Relaxed structures: Pm-3m NdHg(110) on P6/mmm YSi2(10-10)

5 cells of NdHg(110) on 6 of YSi2(10-10), with [1-12] along [1-216]; the film is strained by −0.1% and −4.9% in the plane and +3.5% along its normal. The learned potential PET-MAD placed the film on the substrate, for up to three pairs of terminations. DFT then relaxed up to 6 Å on each side of the interface, with the rest of the substrate held and the rest of the film rigid, and the same atoms of each slab alone.

The interface (25 Hg, 25 Nd, 48 Si and 24 Y atoms), relaxed in r2SCAN+rVV10:
122
Lattice="7.9507 4.0667 0 -7.9507 8.1334 0 0 0 40.32" pbc="T T F"
Si -1.988 4.065 6.803
Si 1.987 4.065 6.803
Si 5.963 4.065 6.803
Si -5.963 8.131 6.803
Si -1.988 8.131 6.803
Si 1.987 8.131 6.803
Y 0.001 2.034 7.887
Y 3.976 2.034 7.887
Y -3.975 6.101 7.887
Y 0.001 6.101 7.887
Y 3.976 6.101 7.887
Y 0.001 10.167 7.887
Si -1.986 4.065 9.08
Si 1.989 4.065 9.08
Si 5.965 4.065 9.08
Si -5.961 8.132 9.08
Si -1.986 8.132 9.08
Si 1.989 8.132 9.08
Si 1.989 2.03 10.281
Si -1.987 6.097 10.281
Si 1.989 6.097 10.281
Si 5.964 6.096 10.281
Si -1.987 10.163 10.281
Si 1.989 10.163 10.281
Y -0.001 4.066 11.483
Y 3.974 4.066 11.483
Y 7.95 4.066 11.483
Y -3.976 8.132 11.483
Y -0.001 8.132 11.483
Y 3.974 8.132 11.483
Si -1.988 2.033 12.597
Si 1.988 2.033 12.597
Si -5.963 6.1 12.597
Si -1.988 6.1 12.597
Si 1.988 6.1 12.597
Si -1.988 10.167 12.597
Si -1.988 4.067 13.771
Si 1.988 4.067 13.771
Si 5.963 4.067 13.771
Si -5.963 8.133 13.771
Si -1.988 8.133 13.771
Si 1.988 8.133 13.771
Y 0.011 2.04 14.893
Y -3.996 6.12 14.918
Y -0.012 6.101 14.893
Y 3.975 6.104 14.889
Y -3.956 10.155 14.92
Y -0.001 10.171 14.915
Si 2.057 4.039 16.064
Si -2.059 4.107 16.064
Si 6 4.1 16.093
Si -1.989 8.127 16.104
Si 1.95 8.115 16.092
Si -5.963 8.158 16.105
Si -2.021 2.07 17.241
Si 2.019 6.079 17.239
Si 2.04 2.04 17.331
Si -2.042 6.11 17.326
Si -1.957 10.184 17.258
Si 1.954 10.168 17.256
Y -0.002 4.075 18.063
Y 0.036 0.085 18.345
Y -0.039 8.067 18.342
Y 4.038 4.112 18.38
Y -3.976 8.143 18.384
Y 3.911 8.107 18.379
Si -1.853 2.234 19.527
Si 1.849 5.918 19.525
Si 1.916 10.058 19.545
Si -1.92 10.295 19.547
Si 2.034 2.278 19.648
Si -2.039 5.88 19.643
Nd -0.007 4.079 21.388
Hg -0.003 10.177 21.526
Hg 1.382 0.803 21.721
Hg -1.391 7.353 21.719
Hg -3.102 3.455 21.785
Nd 6.204 4.629 21.827
Hg 3.092 4.696 21.784
Nd -4.314 6.373 21.769
Nd 1.738 7.59 21.825
Nd -3.645 9.912 21.77
Hg -0.836 2.404 24.428
Nd 2.241 2.86 24.413
Nd -2.257 5.294 24.414
Hg 0.82 5.749 24.426
Nd -7.153 7.65 24.411
Nd -0.812 8.636 24.411
Nd 3.967 6.109 24.548
Hg 5.449 3.262 24.647
Hg -3.983 8.143 24.586
Hg 2.487 8.957 24.647
Hg 1.581 1.23 27.237
Hg -3.19 3.67 27.237
Nd -0.009 4.077 27.237
Hg 3.171 4.484 27.237
Nd 6.351 4.89 27.237
Nd -4.78 6.517 27.237
Hg -1.6 6.924 27.237
Nd 1.581 7.33 27.237
Nd -3.19 9.77 27.237
Hg -0.009 10.177 27.237
Nd 2.385 2.853 29.995
Nd -2.386 5.293 29.995
Nd 3.975 6.106 29.995
Nd -7.156 7.733 29.995
Nd -0.796 8.546 29.995
Hg -0.793 2.451 30.403
Hg 5.567 3.265 30.403
Hg 0.797 5.705 30.403
Hg -3.973 8.145 30.403
Hg 2.387 8.958 30.403
Hg 1.591 1.229 32.777
Hg -3.18 3.669 32.777
Hg 3.181 4.483 32.777
Hg -1.589 6.923 32.777
Hg 0.001 10.176 32.777
Nd 0 4.075 33.166
Nd 6.361 4.888 33.166
Nd -4.77 6.515 33.166
Nd 1.59 7.328 33.166
Nd -3.18 9.768 33.166

The strained slab of Pm-3m NdHg(110) alone (25 Hg and 25 Nd atoms), relaxed in r2SCAN+rVV10:
50
Lattice="7.9507 4.0667 0 -7.9507 8.1334 0 0 0 25.6" pbc="T T F"
Nd -0.013 4.075 7.329
Nd 6.348 4.888 7.33
Nd -4.784 6.514 7.329
Nd 1.577 7.328 7.329
Nd -3.193 9.768 7.328
Hg 1.577 1.228 7.421
Hg -3.193 3.668 7.421
Hg 3.167 4.481 7.421
Hg -1.603 6.921 7.421
Hg -0.013 10.175 7.421
Hg -0.808 2.449 9.954
Hg 5.552 3.261 9.953
Hg 0.782 5.701 9.954
Hg -3.989 8.142 9.951
Hg 2.372 8.955 9.952
Nd 2.372 2.854 10.096
Nd -2.399 5.295 10.096
Nd 3.962 6.108 10.096
Nd -7.169 7.735 10.096
Nd -0.808 8.548 10.096
Hg 1.575 1.229 12.793
Hg -3.196 3.669 12.793
Nd -0.016 4.076 12.793
Hg 3.165 4.482 12.793
Nd 6.345 4.889 12.793
Nd -4.786 6.516 12.793
Hg -1.606 6.922 12.793
Nd 1.575 7.329 12.793
Nd -3.196 9.769 12.793
Hg -0.016 10.176 12.793
Nd 2.379 2.852 15.551
Nd -2.392 5.292 15.551
Nd 3.969 6.105 15.551
Nd -7.162 7.732 15.551
Nd -0.802 8.545 15.551
Hg -0.799 2.45 15.959
Hg 5.561 3.263 15.959
Hg 0.791 5.703 15.959
Hg -3.979 8.143 15.959
Hg 2.381 8.957 15.959
Hg 1.585 1.228 18.333
Hg -3.186 3.668 18.333
Hg 3.175 4.481 18.333
Hg -1.596 6.921 18.333
Hg -0.005 10.174 18.333
Nd -0.006 4.073 18.722
Nd 6.355 4.886 18.722
Nd -4.776 6.513 18.722
Nd 1.584 7.327 18.722
Nd -3.186 9.767 18.722
